Relaxed structures: Pnma Ca2Sn(001) on Fd-3m Si(100)

3 cells of Ca2Sn(001) on 8 of Si(100), with [100] along [011]; the film is strained by +1.6% and −2.9% in the plane and +0.3% along its normal. The learned potential PET-MAD placed the film on the substrate, for up to three pairs of terminations. DFT then relaxed up to 6 Å on each side of the interface, with the rest of the substrate held and the rest of the film rigid, and the same atoms of each slab alone.

The interface (60 Ca, 16 H, 136 Si and 30 Sn atoms), relaxed in r2SCAN+rVV10:
242
Lattice="7.6806 0 0 0 15.3612 0 0 0 60.48" pbc="T T F"
H 1.923 1.659 6.798
H 5.763 1.659 6.798
H 1.923 5.5 6.798
H 5.763 5.5 6.798
H 1.923 9.34 6.798
H 5.763 9.34 6.798
H 1.923 13.18 6.798
H 5.763 13.18 6.798
H 1.915 3.691 7.948
H 5.755 3.691 7.948
H 1.915 7.531 7.948
H 5.755 7.531 7.948
H 1.915 11.371 7.948
H 5.755 11.371 7.948
H 1.915 15.211 7.948
H 5.755 15.211 7.948
Si 1.92 2.223 8.172
Si 5.76 2.223 8.172
Si 1.92 6.063 8.172
Si 5.76 6.063 8.172
Si 1.92 9.904 8.172
Si 5.76 9.904 8.172
Si 1.92 13.744 8.172
Si 5.76 13.744 8.172
Si 3.839 1.895 9.463
Si 7.679 1.895 9.463
Si 3.839 5.736 9.463
Si 7.679 5.736 9.463
Si 3.839 9.576 9.463
Si 7.679 9.576 9.463
Si 3.839 13.416 9.463
Si 7.679 13.416 9.463
Si 0 3.818 10.819
Si 3.841 3.818 10.819
Si 0 7.658 10.819
Si 3.841 7.658 10.819
Si 0 11.498 10.819
Si 3.841 11.498 10.819
Si 0 15.339 10.819
Si 3.841 15.339 10.819
Si 1.92 0.002 12.175
Si 5.76 0.002 12.175
Si 1.92 3.842 12.175
Si 5.76 3.842 12.175
Si 1.92 7.683 12.175
Si 5.76 7.683 12.175
Si 1.92 11.523 12.175
Si 5.76 11.523 12.175
Si 1.92 1.92 13.53
Si 5.76 1.92 13.53
Si 1.92 5.76 13.53
Si 5.76 5.76 13.53
Si 1.92 9.601 13.53
Si 5.76 9.601 13.53
Si 1.92 13.441 13.53
Si 5.76 13.441 13.53
Si 0 1.92 14.888
Si 3.84 1.92 14.888
Si 0 5.76 14.888
Si 3.84 5.76 14.888
Si 0 9.601 14.888
Si 3.84 9.601 14.888
Si 0 13.441 14.888
Si 3.84 13.441 14.888
Si 0 0 16.245
Si 3.84 0 16.245
Si 0 3.84 16.245
Si 3.84 3.84 16.245
Si 0 7.681 16.245
Si 3.84 7.681 16.245
Si 0 11.521 16.245
Si 3.84 11.521 16.245
Si 1.92 0 17.603
Si 5.76 0 17.603
Si 1.92 3.84 17.603
Si 5.76 3.84 17.603
Si 1.92 7.681 17.603
Si 5.76 7.681 17.603
Si 1.92 11.521 17.603
Si 5.76 11.521 17.603
Si 1.92 1.92 18.961
Si 5.76 1.92 18.961
Si 1.92 5.76 18.961
Si 5.76 5.76 18.961
Si 1.92 9.601 18.961
Si 5.76 9.601 18.961
Si 1.92 13.441 18.961
Si 5.76 13.441 18.961
Si 0 1.92 20.319
Si 3.84 1.92 20.319
Si 0 5.76 20.319
Si 3.84 5.76 20.319
Si 0 9.601 20.319
Si 3.84 9.601 20.319
Si 0 13.441 20.319
Si 3.84 13.441 20.319
Si 0 0 21.676
Si 3.84 0 21.676
Si 0 3.84 21.676
Si 3.84 3.84 21.676
Si 0 7.681 21.676
Si 3.84 7.681 21.676
Si 0 11.521 21.676
Si 3.84 11.521 21.676
Si 1.92 0 23.034
Si 5.76 0 23.034
Si 1.92 3.84 23.034
Si 5.76 3.84 23.034
Si 1.92 7.681 23.034
Si 5.76 7.681 23.034
Si 1.92 11.521 23.034
Si 5.76 11.521 23.034
Si 1.92 1.92 24.392
Si 5.76 1.92 24.392
Si 1.92 5.76 24.392
Si 5.76 5.76 24.392
Si 1.92 9.601 24.392
Si 5.76 9.601 24.392
Si 1.92 13.441 24.392
Si 5.76 13.441 24.392
Si 7.677 1.916 25.661
Si 7.677 5.757 25.661
Si 7.664 9.591 25.712
Si 7.664 13.441 25.712
Si 3.846 1.925 25.818
Si 3.845 5.75 25.819
Si 3.861 9.596 25.84
Si 3.861 13.44 25.839
Si 0.02 3.837 26.921
Si 7.643 0.031 26.997
Si 7.643 7.639 26.998
Si 7.667 11.515 27.029
Si 3.862 0.017 27.245
Si 3.815 3.837 27.226
Si 3.86 7.657 27.247
Si 3.93 11.517 27.258
Si 1.78 0.018 28.432
Si 5.899 3.834 28.373
Si 1.778 7.652 28.437
Si 1.856 11.516 28.411
Si 1.757 3.835 28.451
Si 5.897 0.018 28.576
Si 5.897 7.647 28.575
Si 5.953 11.514 28.644
Si 1.439 9.595 29.733
Si 1.443 13.438 29.733
Si 1.226 1.925 29.782
Si 6.478 2.042 29.808
Si 6.477 5.621 29.813
Si 1.221 5.741 29.789
Si 6.614 9.53 29.876
Si 6.616 13.495 29.875
Ca 3.688 0.821 30.941
Ca 3.701 6.797 30.936
Ca 3.604 11.495 31.207
Sn 5.284 3.813 31.696
Ca 1.646 3.819 32.043
Sn 5.576 8.962 32.219
Sn 5.575 14.021 32.224
Ca 1.124 8.925 32.493
Ca 1.121 14.047 32.506
Ca 6.508 1.401 33.537
Ca 6.508 6.22 33.533
Ca 6.451 11.488 33.8
Sn 2.045 1.314 34.082
Sn 2.044 6.308 34.087
Sn 1.962 11.486 34.139
Ca 4.026 3.81 34.949
Ca 4.021 8.906 34.904
Ca 4.021 14.071 34.905
Ca 0.335 3.808 35.996
Ca 0.25 8.907 36.051
Ca 0.248 14.064 36.056
Sn 5.917 1.246 36.812
Sn 5.917 6.366 36.812
Sn 5.917 11.487 36.812
Ca 2.718 1.247 37.139
Ca 2.718 6.368 37.139
Ca 2.718 11.488 37.139
Ca 5.218 3.804 38.513
Ca 5.218 8.925 38.513
Ca 5.218 14.045 38.513
Sn 2.016 3.807 38.841
Sn 2.016 8.928 38.841
Sn 2.016 14.048 38.841
Ca 7.644 1.246 39.619
Ca 7.644 6.366 39.619
Ca 7.644 11.487 39.619
Ca 3.808 1.24 40.815
Ca 3.808 6.36 40.815
Ca 3.808 11.481 40.815
Sn 5.86 3.805 41.591
Sn 5.86 8.925 41.591
Sn 5.86 14.046 41.591
Ca 1.378 3.805 41.919
Ca 1.378 8.925 41.919
Ca 1.378 14.046 41.919
Ca 6.558 1.248 43.296
Ca 6.558 6.368 43.296
Ca 6.558 11.489 43.296
Sn 2.078 1.243 43.621
Sn 2.078 6.363 43.621
Sn 2.078 11.484 43.621
Ca 4.13 3.807 44.401
Ca 4.13 8.928 44.401
Ca 4.13 14.048 44.401
Ca 0.289 3.81 45.591
Ca 0.289 8.931 45.591
Ca 0.289 14.051 45.591
Sn 5.917 1.246 46.372
Sn 5.917 6.366 46.372
Sn 5.917 11.487 46.372
Ca 2.718 1.247 46.699
Ca 2.718 6.368 46.699
Ca 2.718 11.488 46.699
Ca 5.218 3.804 48.073
Ca 5.218 8.925 48.073
Ca 5.218 14.045 48.073
Sn 2.016 3.807 48.401
Sn 2.016 8.928 48.401
Sn 2.016 14.048 48.401
Ca 7.671 1.246 49.215
Ca 7.671 6.367 49.215
Ca 7.671 11.487 49.215
Ca 3.833 1.242 50.353
Ca 3.833 6.362 50.353
Ca 3.833 11.483 50.353
Sn 5.851 3.801 51.189
Sn 5.851 8.921 51.189
Sn 5.851 14.042 51.189
Ca 1.303 3.803 51.474
Ca 1.303 8.924 51.474
Ca 1.303 14.044 51.474
Ca 6.712 1.238 52.936
Ca 6.712 6.358 52.936
Ca 6.712 11.478 52.936
Sn 2.177 1.246 53.078
Sn 2.177 6.367 53.078
Sn 2.177 11.487 53.078
Ca 3.81 3.808 53.73
Ca 3.81 8.928 53.73
Ca 3.81 14.049 53.73

The strained slab of Pnma Ca2Sn(001) alone (60 Ca and 30 Sn atoms), relaxed in r2SCAN+rVV10:
90
Lattice="7.6806 0 0 0 15.3612 0 0 0 35.84" pbc="T T F"
Ca 4.114 1.226 6.803
Ca 4.114 6.346 6.803
Ca 4.114 11.467 6.803
Sn 5.737 3.786 7.429
Sn 5.737 8.907 7.429
Sn 5.737 14.027 7.429
Ca 1.217 3.786 7.619
Ca 1.217 8.907 7.619
Ca 1.217 14.027 7.619
Ca 6.599 1.225 9.071
Ca 6.599 6.346 9.071
Ca 6.599 11.466 9.071
Sn 2.067 1.226 9.333
Sn 2.067 6.346 9.333
Sn 2.067 11.467 9.333
Ca 4.079 3.786 10.178
Ca 4.079 8.906 10.179
Ca 4.079 14.027 10.178
Ca 0.231 3.785 11.347
Ca 0.231 8.905 11.347
Ca 0.231 14.026 11.347
Sn 5.881 1.224 12.126
Sn 5.881 6.344 12.126
Sn 5.881 11.464 12.126
Ca 2.682 1.225 12.454
Ca 2.682 6.346 12.454
Ca 2.682 11.466 12.454
Ca 5.182 3.782 13.827
Ca 5.182 8.903 13.827
Ca 5.182 14.023 13.827
Sn 1.98 3.785 14.155
Sn 1.98 8.905 14.155
Sn 1.98 14.026 14.155
Ca 7.608 1.224 14.933
Ca 7.608 6.344 14.933
Ca 7.608 11.464 14.933
Ca 3.772 1.218 16.129
Ca 3.772 6.338 16.129
Ca 3.772 11.459 16.129
Sn 5.824 3.783 16.905
Sn 5.824 8.903 16.905
Sn 5.824 14.023 16.905
Ca 1.343 3.783 17.234
Ca 1.343 8.903 17.234
Ca 1.343 14.023 17.234
Ca 6.522 1.226 18.61
Ca 6.522 6.346 18.61
Ca 6.522 11.466 18.61
Sn 2.042 1.221 18.935
Sn 2.042 6.341 18.935
Sn 2.042 11.462 18.935
Ca 4.094 3.785 19.715
Ca 4.094 8.905 19.715
Ca 4.094 14.026 19.715
Ca 0.253 3.788 20.905
Ca 0.253 8.909 20.905
Ca 0.253 14.029 20.905
Sn 5.881 1.224 21.686
Sn 5.881 6.344 21.686
Sn 5.881 11.464 21.686
Ca 2.682 1.225 22.014
Ca 2.682 6.346 22.014
Ca 2.682 11.466 22.014
Ca 5.182 3.782 23.387
Ca 5.182 8.903 23.387
Ca 5.182 14.023 23.387
Sn 1.98 3.785 23.715
Sn 1.98 8.905 23.715
Sn 1.98 14.026 23.715
Ca 7.636 1.224 24.53
Ca 7.636 6.345 24.53
Ca 7.636 11.465 24.53
Ca 3.797 1.22 25.667
Ca 3.797 6.34 25.667
Ca 3.797 11.46 25.667
Sn 5.816 3.779 26.503
Sn 5.816 8.899 26.503
Sn 5.816 14.019 26.503
Ca 1.268 3.781 26.788
Ca 1.268 8.902 26.788
Ca 1.268 14.022 26.788
Ca 6.676 1.215 28.25
Ca 6.676 6.336 28.25
Ca 6.676 11.456 28.25
Sn 2.141 1.224 28.392
Sn 2.141 6.344 28.392
Sn 2.141 11.465 28.392
Ca 3.775 3.786 29.044
Ca 3.775 8.906 29.044
Ca 3.775 14.026 29.044
